Relaxed structures from a DFT study of N on Te's site beside a vacancy of Te across the layer in free-standing monolayer 2H-MoTe2

They can include metastable forms and reference structures, such as a clean host or a free molecule. Learned potentials proposed many of the starting structures, and made any amorphous part.

A slab (Mo36NTe70, charge -1), relaxed in HSE06:
107
Lattice="21.0747 0 0 -10.5374 18.2512 0 0 0 20" pbc="T T F"
Te 3.421 2.044 8.231
Te 6.997 2.029 8.219
Te 10.536 2.029 8.22
Te 14.073 2.029 8.209
Te 17.636 2.035 8.188
Te -1.725 5.001 8.189
Te 1.729 4.99 8.216
Te 5.254 5.062 8.219
Te 8.779 5.064 8.21
Te 12.302 5.065 8.21
Te 15.83 5.057 8.221
Te -3.501 8.091 8.21
Te 0 8.087 8.214
Te 3.503 8.097 8.201
Te 7.021 8.109 8.207
Te 10.541 8.11 8.215
Te 14.059 8.107 8.21
Te -1.758 11.148 8.211
Te 1.753 11.148 8.209
Te -5.27 11.154 8.22
Te 5.268 11.154 8.213
Te 8.782 11.159 8.207
Te 12.297 11.159 8.21
Te -7.04 14.22 8.219
Te -3.523 14.202 8.217
Te -0.004 14.198 8.216
Te 3.515 14.201 8.209
Te 7.033 14.211 8.2
Te 10.537 14.214 8.219
Te -1.767 17.243 8.217
Te 1.759 17.242 8.21
Te 5.289 17.249 8.214
Te -8.84 17.31 8.232
Te -5.294 17.252 8.224
Te 8.836 17.301 8.214
Mo 3.493 0.013 10.017
Mo 7.012 0.003 10.006
Mo 14.056 0.004 9.995
Mo 17.594 0.024 9.987
Mo -0.009 0.142 10.032
Mo -1.671 2.992 9.983
Mo 1.63 2.977 10.034
Mo 5.235 3.038 10.002
Mo 8.767 3.041 10
Mo 12.309 3.04 9.997
Mo 15.844 3.021 9.992
Mo -0.004 6.043 9.988
Mo -3.475 6.06 9.992
Mo 3.493 6.077 9.99
Mo 7.024 6.083 9.995
Mo 10.54 6.075 9.996
Mo 14.056 6.08 9.996
Mo -5.26 9.113 9.997
Mo -1.756 9.118 9.995
Mo 1.759 9.116 9.992
Mo 5.26 9.115 9.992
Mo 8.777 9.129 9.993
Mo 12.302 9.128 9.996
Mo -7.031 12.18 10
Mo -3.51 12.17 9.999
Mo -0.002 12.163 9.996
Mo 3.507 12.17 9.993
Mo 7.029 12.18 9.992
Mo 10.538 12.169 9.994
Mo -8.795 15.241 10.002
Mo -5.278 15.219 10.006
Mo -1.762 15.213 10.001
Mo 1.759 15.213 9.996
Mo 5.278 15.211 9.992
Mo 8.777 15.23 9.99
Mo -0.001 18.248 9.999
N 0.028 2.013 10.434
Te 3.443 2.035 11.812
Te 6.998 2.034 11.787
Te 10.539 2.03 11.777
Te 14.079 2.028 11.781
Te 17.643 2.031 11.803
Te -1.718 4.997 11.805
Te 1.733 5.014 11.784
Te 5.253 5.07 11.773
Te 8.778 5.069 11.783
Te 12.303 5.066 11.783
Te 15.832 5.055 11.767
Te -3.498 8.086 11.781
Te 0 8.081 11.769
Te 3.504 8.098 11.783
Te 7.02 8.111 11.779
Te 10.539 8.111 11.774
Te 14.058 8.106 11.783
Te -1.755 11.145 11.783
Te 1.756 11.146 11.778
Te -5.269 11.151 11.777
Te 5.269 11.154 11.771
Te 8.779 11.158 11.779
Te 12.293 11.157 11.783
Te -7.043 14.216 11.787
Te -3.519 14.198 11.786
Te 0 14.195 11.779
Te 3.519 14.2 11.778
Te 7.032 14.21 11.783
Te 10.529 14.209 11.772
Te -5.287 17.248 11.797
Te -1.762 17.242 11.787
Te 1.764 17.241 11.783
Te -8.822 17.295 11.812
Te 5.295 17.252 11.769
Te 8.818 17.286 11.783

A slab (Mo36NTe70, charge -2, net moment 3 μB), relaxed in r2SCAN+rVV10:
107
Lattice="21.2375 0 0 -10.6187 18.3922 0 0 0 20" pbc="T T F"
Te 7.048 2.046 8.21
Te 10.622 2.042 8.217
Te 14.189 2.036 8.205
Te 17.792 2.036 8.188
Te 3.447 2.058 8.204
Te -1.716 5.03 8.188
Te 1.761 5.085 8.188
Te 5.288 5.11 8.221
Te 8.847 5.103 8.209
Te 12.405 5.1 8.209
Te 15.969 5.085 8.229
Te -3.518 8.151 8.205
Te 0.003 8.156 8.217
Te 3.535 8.185 8.192
Te 7.074 8.174 8.21
Te 10.625 8.171 8.215
Te 14.174 8.164 8.209
Te -5.307 11.238 8.217
Te -1.769 11.237 8.204
Te 1.764 11.241 8.207
Te 5.303 11.244 8.211
Te 8.847 11.244 8.21
Te 12.392 11.244 8.209
Te -7.097 14.33 8.21
Te -3.546 14.309 8.207
Te -0.005 14.308 8.21
Te 3.536 14.309 8.207
Te 7.068 14.304 8.192
Te 10.607 14.323 8.222
Te -8.908 17.443 8.204
Te -5.329 17.381 8.206
Te -1.777 17.374 8.207
Te 1.773 17.372 8.205
Te 5.327 17.376 8.218
Te 8.864 17.39 8.188
Mo 3.531 0.004 9.999
Mo 7.072 -0.001 9.999
Mo 17.724 0.011 10
Mo 21.165 0.076 10
N 0.053 2.01 10
Mo -1.672 3.007 10
Mo 15.972 3.023 10
Mo 1.666 3.088 9.999
Mo 5.279 3.064 9.999
Mo 8.837 3.06 10
Mo 12.412 3.057 10
Mo -3.481 6.112 10
Mo 0.003 6.104 10
Mo 7.079 6.131 9.999
Mo 10.626 6.119 10
Mo 14.174 6.122 10
Mo 3.528 6.171 9.999
Mo -5.291 9.179 10
Mo -1.768 9.198 10
Mo 1.779 9.2 10
Mo 5.297 9.198 10
Mo 8.847 9.197 10
Mo 12.403 9.195 10
Mo -7.081 12.274 10
Mo -3.531 12.264 10
Mo -0.005 12.261 10
Mo 3.529 12.267 10
Mo 7.072 12.271 10
Mo 10.619 12.26 10
Mo -5.311 15.333 9.999
Mo -1.776 15.33 10
Mo 1.768 15.331 10
Mo 5.311 15.316 10
Mo 8.807 15.317 10
Mo -8.863 15.354 10
Mo 0.002 18.383 10
Mo 3.539 18.39 10
Te 7.048 2.046 11.789
Te 10.621 2.042 11.783
Te 14.189 2.036 11.795
Te 17.792 2.036 11.812
Te 3.447 2.058 11.795
Te -1.716 5.03 11.812
Te 1.761 5.085 11.811
Te 5.288 5.11 11.777
Te 8.846 5.103 11.79
Te 12.405 5.1 11.791
Te 15.969 5.085 11.771
Te -3.518 8.151 11.794
Te 0.003 8.156 11.782
Te 3.535 8.184 11.807
Te 7.074 8.174 11.789
Te 10.625 8.171 11.784
Te 14.174 8.165 11.791
Te -5.307 11.238 11.783
Te -1.769 11.237 11.795
Te 1.764 11.241 11.793
Te 5.303 11.243 11.788
Te 8.847 11.244 11.789
Te 12.392 11.244 11.791
Te -7.096 14.33 11.789
Te -3.546 14.309 11.792
Te -0.005 14.308 11.789
Te 3.536 14.309 11.793
Te 7.068 14.304 11.808
Te 10.607 14.323 11.777
Te -8.907 17.443 11.795
Te -5.329 17.381 11.793
Te -1.777 17.374 11.792
Te 1.772 17.372 11.795
Te 5.327 17.376 11.782
Te 8.865 17.39 11.812

A slab (Mo36NTe70, charge -2, net moment 1 μB), relaxed in r2SCAN+rVV10:
107
Lattice="21.2375 0 0 -10.6187 18.3922 0 0 0 20" pbc="T T F"
Te 17.662 1.948 8.115
Te 3.636 2.057 8.091
Te 0.003 8.153 8.145
Te 8.769 17.441 8.14
Te 7.12 2.044 8.211
Te 10.634 2.034 8.201
Te 14.157 2.026 8.211
Te 5.344 5.108 8.197
Te 8.879 5.117 8.209
Te 12.414 5.107 8.21
Te 15.973 5.064 8.206
Te -3.505 8.101 8.224
Te 3.53 8.129 8.216
Te 7.09 8.188 8.217
Te 10.638 8.195 8.208
Te 14.185 8.169 8.22
Te -5.319 11.249 8.212
Te -1.784 11.21 8.218
Te 1.76 11.207 8.217
Te 5.305 11.231 8.206
Te 8.86 11.276 8.209
Te 12.389 11.285 8.218
Te -3.564 14.313 8.214
Te -0.022 14.282 8.203
Te 3.51 14.276 8.203
Te 7.07 14.322 8.216
Te -7.133 14.396 8.218
Te 10.612 14.407 8.215
Te 1.741 17.346 8.206
Te 5.241 17.328 8.196
Te -5.328 17.4 8.2
Te -1.778 17.361 8.203
Te -1.667 4.836 8.315
Te 1.755 4.967 8.273
Te -9.018 17.669 8.315
Mo 3.613 0.151 10
Mo 20.739 0.338 10.001
N 0.187 2.337 10.001
Mo 19.407 2.5 10.001
Mo 1.922 2.835 10.001
Mo 15.947 3.018 10.001
Mo 5.362 3.081 10
Mo 8.891 3.067 9.999
Mo 12.393 3.056 10
Mo 17.723 6.036 10.001
Mo 3.593 6.089 10
Mo 7.108 6.134 9.999
Mo 10.646 6.146 9.999
Mo 14.194 6.103 10
Mo 0.027 6.22 10.001
Mo -5.279 9.192 10
Mo -1.735 9.151 10
Mo 1.743 9.154 10
Mo 5.299 9.195 10
Mo 8.869 9.224 9.999
Mo 12.403 9.217 9.999
Mo -0.013 12.246 10
Mo 3.534 12.244 10
Mo -7.083 12.316 9.999
Mo -3.552 12.262 9.999
Mo 7.073 12.269 10
Mo 10.612 12.331 9.999
Mo -1.775 15.321 9.999
Mo 1.744 15.3 10
Mo 5.265 15.307 10
Mo -5.332 15.363 9.999
Mo 8.822 15.402 10
Mo -8.898 15.464 10
Mo -3.531 18.383 9.999
Mo -0.01 18.383 9.999
Mo 3.506 18.365 10
Mo 6.99 18.352 10.001
Te -1.667 4.836 11.687
Te 1.755 4.967 11.728
Te -9.017 17.668 11.686
Te 7.12 2.044 11.787
Te 10.634 2.034 11.798
Te 14.156 2.026 11.789
Te 5.345 5.108 11.802
Te 8.879 5.117 11.789
Te 12.414 5.107 11.789
Te 15.972 5.065 11.795
Te -3.505 8.102 11.776
Te 3.53 8.129 11.784
Te 7.09 8.187 11.781
Te 10.638 8.195 11.79
Te 14.184 8.17 11.779
Te -5.32 11.249 11.788
Te -1.784 11.211 11.782
Te 1.76 11.207 11.783
Te 5.305 11.231 11.793
Te 8.86 11.276 11.789
Te 12.389 11.285 11.78
Te -3.564 14.313 11.784
Te -0.022 14.282 11.796
Te 3.51 14.276 11.797
Te 7.07 14.322 11.784
Te -7.132 14.396 11.781
Te 10.612 14.406 11.785
Te 1.74 17.346 11.793
Te 5.24 17.327 11.806
Te -5.327 17.4 11.799
Te -1.778 17.361 11.796
Te 17.662 1.948 11.887
Te 3.636 2.057 11.909
Te 0.003 8.153 11.856
Te 8.769 17.44 11.861

A slab (Mo36NTe70, charge -2, net moment 3 μB), relaxed in r2SCAN+rVV10:
107
Lattice="21.2375 0 0 -10.6187 18.3922 0 0 0 20" pbc="T T F"
Te 3.628 2.005 8.115
Te 17.602 2.022 8.113
Te 0.002 8.171 8.135
Te 7.099 2.023 8.226
Te 10.614 2.032 8.198
Te 14.117 2.033 8.199
Te -1.725 4.995 8.25
Te 5.301 5.089 8.19
Te 8.845 5.111 8.205
Te 12.378 5.115 8.212
Te 15.921 5.093 8.21
Te -3.528 8.139 8.221
Te 3.506 8.094 8.222
Te 7.067 8.174 8.219
Te 10.614 8.196 8.206
Te 14.159 8.186 8.212
Te -1.77 11.215 8.212
Te 1.777 11.209 8.217
Te 5.31 11.229 8.209
Te -5.319 11.253 8.206
Te 8.852 11.275 8.207
Te 12.382 11.286 8.216
Te -3.527 14.293 8.211
Te 0.01 14.279 8.199
Te 3.542 14.292 8.201
Te 7.095 14.347 8.215
Te -7.102 14.378 8.212
Te 10.617 14.401 8.213
Te -5.241 17.343 8.163
Te -1.738 17.346 8.196
Te 1.77 17.35 8.205
Te 5.3 17.369 8.209
Te 8.883 17.514 8.205
Te 1.681 4.825 8.35
Te -8.884 17.608 8.31
Mo 17.66 0.047 9.999
Mo 3.749 0.061 9.998
Mo -0.116 0.357 9.999
N -0.109 2.308 10.001
Mo 1.834 2.543 9.999
Mo 19.272 2.879 10.001
Mo 15.872 3.042 10
Mo 5.308 3.066 9.998
Mo 8.871 3.066 9.998
Mo 12.363 3.058 9.998
Mo 3.549 6.032 9.999
Mo 7.069 6.111 9.998
Mo 10.606 6.148 9.998
Mo 14.152 6.133 9.999
Mo 17.683 6.089 10
Mo -0.008 6.252 10
Mo -5.305 9.208 9.998
Mo -1.737 9.166 9.999
Mo 1.737 9.151 9.999
Mo 5.28 9.179 9.998
Mo 8.848 9.221 9.997
Mo 12.383 9.221 9.997
Mo -3.54 12.25 9.998
Mo 0.002 12.247 9.998
Mo -7.079 12.311 9.997
Mo 3.547 12.255 9.998
Mo 7.079 12.282 9.998
Mo 10.608 12.328 9.997
Mo -5.288 15.347 9.997
Mo -1.742 15.311 9.997
Mo 1.77 15.304 9.998
Mo 5.296 15.327 9.998
Mo -8.864 15.427 9.997
Mo 8.849 15.425 9.998
Mo -3.504 18.334 9.997
Mo 0.008 18.38 9.998
Mo 3.52 18.383 9.999
Te 1.681 4.824 11.65
Te -8.883 17.607 11.686
Te 7.099 2.023 11.769
Te 10.614 2.032 11.797
Te 14.116 2.033 11.798
Te -1.725 4.996 11.751
Te 5.302 5.089 11.807
Te 8.845 5.111 11.791
Te 12.378 5.115 11.784
Te 15.92 5.094 11.789
Te -3.529 8.14 11.777
Te 3.507 8.095 11.776
Te 7.068 8.174 11.777
Te 10.614 8.196 11.789
Te 14.158 8.187 11.784
Te -1.77 11.216 11.784
Te 1.776 11.21 11.78
Te 5.31 11.229 11.787
Te -5.319 11.254 11.789
Te 8.852 11.275 11.788
Te 12.382 11.286 11.778
Te -3.527 14.293 11.783
Te 0.01 14.279 11.796
Te 3.541 14.292 11.795
Te 7.095 14.347 11.781
Te -7.101 14.378 11.782
Te 10.617 14.4 11.782
Te -5.24 17.342 11.832
Te -1.739 17.346 11.798
Te 1.769 17.349 11.791
Te 5.299 17.369 11.788
Te 8.883 17.513 11.793
Te 3.629 2.004 11.882
Te 17.601 2.022 11.887
Te 0.002 8.172 11.864

A slab (Mo36NTe70, charge -2, net moment 3 μB), relaxed in HSE06:
107
Lattice="21.0747 0 0 -10.5374 18.2512 0 0 0 20" pbc="T T F"
Te 3.419 2.041 8.223
Te 6.992 2.031 8.218
Te 10.54 2.028 8.219
Te 14.08 2.02 8.212
Te 17.653 2.011 8.199
Te -1.697 5.001 8.197
Te 15.849 5.045 8.233
Te 1.753 5.078 8.181
Te 5.25 5.075 8.224
Te 8.779 5.065 8.215
Te 12.311 5.061 8.213
Te -3.492 8.09 8.213
Te 0.002 8.11 8.217
Te 3.509 8.13 8.198
Te 7.022 8.113 8.215
Te 10.544 8.108 8.22
Te 14.065 8.102 8.214
Te -5.269 11.152 8.22
Te -1.758 11.155 8.209
Te 1.749 11.16 8.21
Te 5.261 11.158 8.214
Te 8.778 11.156 8.215
Te 12.297 11.159 8.216
Te -7.045 14.223 8.22
Te -3.52 14.198 8.214
Te -0.007 14.2 8.214
Te 3.504 14.198 8.21
Te 7.007 14.189 8.2
Te 10.523 14.21 8.227
Te -5.27 17.238 8.193
Te -1.762 17.243 8.213
Te 1.754 17.238 8.209
Te 5.271 17.236 8.218
Te 8.771 17.235 8.181
Te -8.839 17.312 8.224
Mo 20.958 0.061 10.001
N 0.093 1.975 10.001
Mo -1.647 2.981 9.999
Mo 8.771 3.036 9.997
Mo 12.314 3.035 9.997
Mo 15.85 3.003 9.998
Mo 1.644 3.109 9.999
Mo 5.242 3.052 9.998
Mo -3.457 6.064 9.998
Mo 0.011 6.084 9.998
Mo 3.507 6.131 9.998
Mo 7.025 6.087 9.997
Mo 10.547 6.073 9.997
Mo 14.067 6.074 9.998
Mo -5.254 9.111 9.998
Mo -1.755 9.134 9.998
Mo 1.763 9.138 9.997
Mo 5.26 9.132 9.997
Mo 8.78 9.127 9.998
Mo 12.307 9.124 9.998
Mo -7.026 12.18 9.999
Mo -3.508 12.169 9.998
Mo -0.006 12.171 9.997
Mo 3.501 12.174 9.997
Mo 7.015 12.171 9.998
Mo 10.534 12.166 9.999
Mo -5.269 15.22 9.999
Mo -1.762 15.213 9.998
Mo 1.75 15.213 9.997
Mo 5.26 15.197 9.998
Mo 8.736 15.192 10
Mo 12.271 15.229 10
Mo -6.985 18.228 10
Mo -3.521 18.247 9.998
Mo 0.001 18.246 9.997
Mo 3.506 18.246 9.998
Mo 7.03 18.239 9.999
Te 3.42 2.042 11.775
Te 6.992 2.032 11.778
Te 10.54 2.028 11.775
Te 14.079 2.021 11.783
Te 17.652 2.011 11.799
Te -1.697 5.002 11.801
Te 15.849 5.045 11.763
Te 1.753 5.08 11.816
Te 5.25 5.076 11.771
Te 8.779 5.065 11.78
Te 12.31 5.061 11.782
Te -3.492 8.09 11.783
Te 0.003 8.111 11.778
Te 3.509 8.131 11.796
Te 7.021 8.113 11.781
Te 10.544 8.108 11.776
Te 14.065 8.101 11.782
Te -5.268 11.152 11.776
Te -1.758 11.155 11.786
Te 1.749 11.16 11.784
Te 5.26 11.158 11.781
Te 8.778 11.156 11.782
Te 12.297 11.158 11.782
Te -7.044 14.223 11.779
Te -3.519 14.198 11.783
Te -0.007 14.2 11.781
Te 3.503 14.198 11.785
Te 7.006 14.188 11.798
Te 10.522 14.21 11.773
Te -5.269 17.238 11.805
Te -1.762 17.243 11.782
Te 1.754 17.238 11.786
Te 5.27 17.235 11.779
Te 8.769 17.235 11.819
Te -8.839 17.312 11.777

A slab (Mo36NTe70, charge -2, net moment 1 μB), relaxed in HSE06:
107
Lattice="21.0747 0 0 -10.5374 18.2512 0 0 0 20" pbc="T T F"
Te 17.522 1.929 8.123
Te 3.62 2.036 8.095
Te 0.002 8.101 8.142
Te 8.695 17.305 8.145
Te 7.068 2.028 8.225
Te 10.554 2.02 8.209
Te 14.048 2.012 8.222
Te 15.846 5.028 8.211
Te 5.309 5.071 8.202
Te 8.813 5.079 8.218
Te 12.317 5.069 8.219
Te -3.48 8.045 8.233
Te 3.502 8.068 8.225
Te 7.037 8.127 8.228
Te 10.557 8.133 8.215
Te 14.074 8.108 8.229
Te -1.771 11.128 8.226
Te 1.747 11.123 8.227
Te 5.266 11.147 8.214
Te -5.281 11.165 8.219
Te 8.792 11.19 8.218
Te 12.292 11.198 8.228
Te -3.536 14.204 8.225
Te -0.021 14.174 8.211
Te 3.482 14.167 8.212
Te 7.017 14.213 8.229
Te -7.077 14.284 8.226
Te 10.532 14.295 8.221
Te -1.761 17.227 8.211
Te 1.727 17.214 8.216
Te 5.195 17.192 8.202
Te -5.279 17.262 8.204
Te -1.661 4.802 8.329
Te 1.743 4.924 8.294
Te -8.948 17.534 8.332
Mo 3.602 0.148 10
Mo 20.567 0.329 10.001
N 0.188 2.319 10
Mo 19.251 2.474 10.001
Mo 1.91 2.786 10
Mo 8.828 3.047 10.001
Mo 12.296 3.035 10.002
Mo 15.825 3.001 10.002
Mo 5.321 3.067 10
Mo 3.579 6.043 10
Mo 17.573 5.995 10.001
Mo 7.055 6.086 10.001
Mo 10.565 6.103 10.002
Mo 14.083 6.056 10.001
Mo 0.02 6.196 10
Mo -5.242 9.126 10.001
Mo -1.722 9.085 10.001
Mo 1.727 9.084 10.001
Mo 5.257 9.128 10.001
Mo 12.304 9.146 10.001
Mo 8.805 9.155 10.001
Mo -7.03 12.221 10.001
Mo -3.528 12.168 10.001
Mo -0.013 12.156 10.001
Mo 3.509 12.151 10.002
Mo 7.02 12.171 10.002
Mo 10.529 12.237 10.001
Mo -5.292 15.245 10.001
Mo -1.759 15.205 10.001
Mo 1.73 15.182 10.002
Mo 5.222 15.191 10.002
Mo -8.833 15.336 10.001
Mo 8.762 15.284 10.002
Mo -3.501 18.236 10.001
Mo -0.011 18.244 10.002
Mo 3.478 18.223 10.002
Mo 6.927 18.204 10.002
Te -1.661 4.803 11.671
Te 1.742 4.924 11.706
Te -8.947 17.535 11.669
Te 7.067 2.028 11.777
Te 10.554 2.02 11.794
Te 14.048 2.012 11.782
Te 15.846 5.029 11.792
Te 5.308 5.071 11.799
Te 8.813 5.08 11.785
Te 12.317 5.07 11.784
Te -3.48 8.044 11.769
Te 3.502 8.067 11.776
Te 7.036 8.127 11.774
Te 10.557 8.134 11.788
Te 14.074 8.108 11.773
Te -1.771 11.128 11.776
Te 1.747 11.122 11.775
Te 5.265 11.146 11.79
Te -5.28 11.165 11.783
Te 8.793 11.189 11.786
Te 12.292 11.198 11.775
Te -3.536 14.204 11.778
Te -0.021 14.173 11.792
Te 3.482 14.166 11.792
Te 7.018 14.213 11.775
Te -7.077 14.284 11.776
Te 10.532 14.295 11.782
Te -1.762 17.227 11.792
Te 1.726 17.214 11.788
Te 5.195 17.192 11.802
Te -5.28 17.262 11.797
Te 17.523 1.929 11.88
Te 3.619 2.036 11.905
Te 0.002 8.1 11.859
Te 8.696 17.305 11.858

A slab (Mo36NTe70, charge -2, net moment 3 μB), relaxed in HSE06:
107
Lattice="21.0747 0 0 -10.5374 18.2512 0 0 0 20" pbc="T T F"
Te 3.602 1.988 8.126
Te 17.454 2 8.119
Te 0.003 8.122 8.137
Te 7.041 2.008 8.241
Te 10.53 2.017 8.206
Te 14.002 2.016 8.206
Te 5.263 5.054 8.195
Te 8.777 5.073 8.212
Te 12.281 5.076 8.222
Te 15.796 5.053 8.219
Te 3.481 8.037 8.23
Te -3.502 8.083 8.231
Te 7.015 8.113 8.23
Te 10.533 8.134 8.214
Te 14.05 8.123 8.22
Te -1.757 11.134 8.22
Te 1.763 11.128 8.227
Te 5.27 11.144 8.217
Te -5.279 11.168 8.213
Te 8.785 11.187 8.215
Te 12.287 11.197 8.227
Te -3.501 14.184 8.224
Te 0.009 14.171 8.207
Te 3.514 14.183 8.209
Te 7.041 14.235 8.227
Te -7.048 14.264 8.221
Te 10.535 14.283 8.219
Te -5.196 17.207 8.169
Te -1.725 17.213 8.203
Te 1.752 17.217 8.215
Te 5.252 17.233 8.215
Te 8.811 17.373 8.211
Te -1.715 4.975 8.253
Te -8.81 17.466 8.324
Te 1.67 4.788 8.369
Mo 17.516 0.034 10
Mo 3.73 0.057 9.999
Mo -0.12 0.35 9.999
N -0.107 2.278 10
Mo 1.814 2.51 10
Mo 19.104 2.874 10
Mo 8.804 3.045 10
Mo 12.263 3.033 10
Mo 15.74 3.016 10
Mo 5.262 3.053 10
Mo 3.534 5.992 10
Mo 7.015 6.063 10
Mo 10.523 6.103 10
Mo 14.042 6.086 10
Mo 17.541 6.05 10
Mo -0.009 6.226 10
Mo -5.267 9.142 10
Mo -1.722 9.104 10
Mo 1.726 9.086 10
Mo 5.24 9.112 10
Mo 12.287 9.148 10
Mo 8.784 9.151 10
Mo -7.024 12.215 10
Mo -3.516 12.155 10
Mo 0 12.158 10
Mo 3.522 12.163 10
Mo 7.027 12.183 10
Mo 10.526 12.23 10
Mo -5.252 15.23 9.999
Mo -1.726 15.196 10
Mo 1.755 15.186 10
Mo 5.253 15.209 10
Mo -8.8 15.296 10
Mo 8.787 15.3 10
Mo -3.475 18.188 9.999
Mo 0.003 18.241 10
Mo 3.49 18.243 10
Te 1.67 4.788 11.631
Te -1.715 4.975 11.748
Te -8.81 17.466 11.675
Te 7.041 2.008 11.758
Te 10.53 2.017 11.794
Te 14.002 2.016 11.794
Te 5.263 5.054 11.805
Te 8.777 5.073 11.787
Te 12.281 5.076 11.778
Te 15.796 5.053 11.781
Te 3.481 8.037 11.771
Te -3.502 8.083 11.77
Te 7.015 8.113 11.77
Te 10.533 8.134 11.785
Te 14.05 8.123 11.779
Te -1.757 11.135 11.78
Te 1.763 11.128 11.773
Te 5.27 11.144 11.782
Te -5.279 11.169 11.786
Te 8.785 11.187 11.785
Te 12.287 11.197 11.773
Te -3.501 14.184 11.776
Te 0.009 14.172 11.793
Te 3.514 14.183 11.79
Te 7.041 14.235 11.773
Te -7.048 14.264 11.778
Te 10.535 14.283 11.78
Te -5.196 17.207 11.83
Te -1.725 17.213 11.796
Te 1.752 17.217 11.784
Te 5.252 17.233 11.784
Te 8.811 17.373 11.788
Te 3.602 1.988 11.874
Te 17.454 2 11.881
Te 0.003 8.122 11.863

A slab (Mo36NTe70, charge -2, net moment 1 μB), relaxed in HSE06:
107
Lattice="21.0747 0 0 -10.5374 18.2512 0 0 0 20" pbc="T T F"
Te 7.018 2.022 8.195
Te 10.535 2.021 8.22
Te 14.043 2.015 8.201
Te 17.572 2.014 8.169
Te -1.713 5.007 8.193
Te 1.744 5.023 8.216
Te 15.829 5.043 8.236
Te 5.272 5.065 8.223
Te 8.784 5.064 8.22
Te 12.303 5.064 8.214
Te -3.493 8.085 8.218
Te 0.006 8.106 8.21
Te 3.512 8.107 8.21
Te 7.026 8.118 8.215
Te 10.543 8.114 8.223
Te 14.062 8.106 8.215
Te -1.754 11.149 8.213
Te -5.264 11.151 8.223
Te 1.758 11.152 8.214
Te 5.273 11.163 8.222
Te 8.785 11.167 8.214
Te 12.297 11.163 8.214
Te -7.029 14.214 8.217
Te -3.513 14.194 8.209
Te -0.001 14.193 8.218
Te 3.512 14.197 8.21
Te 7.031 14.217 8.206
Te 10.533 14.231 8.24
Te -5.283 17.243 8.219
Te -1.764 17.235 8.219
Te 1.754 17.231 8.209
Te 5.281 17.243 8.236
Te -8.813 17.285 8.173
Te 8.815 17.304 8.192
Te 3.436 2.046 8.257
Mo 0.018 0.037 10.001
Mo 7.021 0.013 10
Mo 14.031 0.003 10
Mo 17.592 0.021 10
N -0.006 2.103 10
Mo 1.58 2.991 10
Mo 5.307 3.039 10
Mo 8.769 3.024 10
Mo 12.299 3.035 10
Mo 15.791 2.992 10
Mo 19.268 2.978 10
Mo -3.475 6.058 10
Mo 0.003 6.099 10
Mo 3.532 6.095 10
Mo 7.032 6.092 10
Mo 10.547 6.077 10
Mo 14.054 6.078 10
Mo -5.255 9.113 10
Mo -1.747 9.127 10
Mo 1.76 9.128 10
Mo 5.266 9.129 10
Mo 8.78 9.136 10
Mo 12.306 9.132 10
Mo -7.027 12.178 10
Mo -3.503 12.172 10
Mo 0.001 12.164 9.999
Mo 3.508 12.176 10
Mo 7.034 12.19 10
Mo 10.54 12.171 10
Mo -5.257 15.206 10
Mo -1.763 15.203 10
Mo 1.758 15.209 9.999
Mo 5.267 15.194 10
Mo -8.769 15.255 10
Mo 8.754 15.255 10
Mo -7.06 18.208 10
Mo 0.002 18.238 10
Te 3.437 2.047 11.743
Te 7.018 2.022 11.804
Te 10.535 2.021 11.779
Te 14.043 2.015 11.798
Te 17.572 2.014 11.831
Te -1.713 5.007 11.806
Te 1.744 5.024 11.783
Te 15.829 5.043 11.763
Te 5.273 5.065 11.776
Te 8.784 5.064 11.779
Te 12.303 5.064 11.785
Te -3.493 8.085 11.781
Te 0.006 8.106 11.79
Te 3.512 8.107 11.789
Te 7.026 8.118 11.785
Te 10.543 8.114 11.776
Te 14.062 8.106 11.784
Te -1.754 11.149 11.786
Te -5.264 11.151 11.776
Te 1.758 11.152 11.785
Te 5.273 11.163 11.777
Te 8.785 11.166 11.785
Te 12.297 11.163 11.786
Te -7.029 14.214 11.782
Te -3.513 14.194 11.79
Te -0.001 14.193 11.781
Te 3.512 14.197 11.789
Te 7.03 14.216 11.793
Te 10.533 14.23 11.76
Te -5.282 17.243 11.781
Te -1.764 17.235 11.78
Te 1.754 17.231 11.79
Te 5.281 17.243 11.764
Te -8.812 17.285 11.828
Te 8.814 17.304 11.808
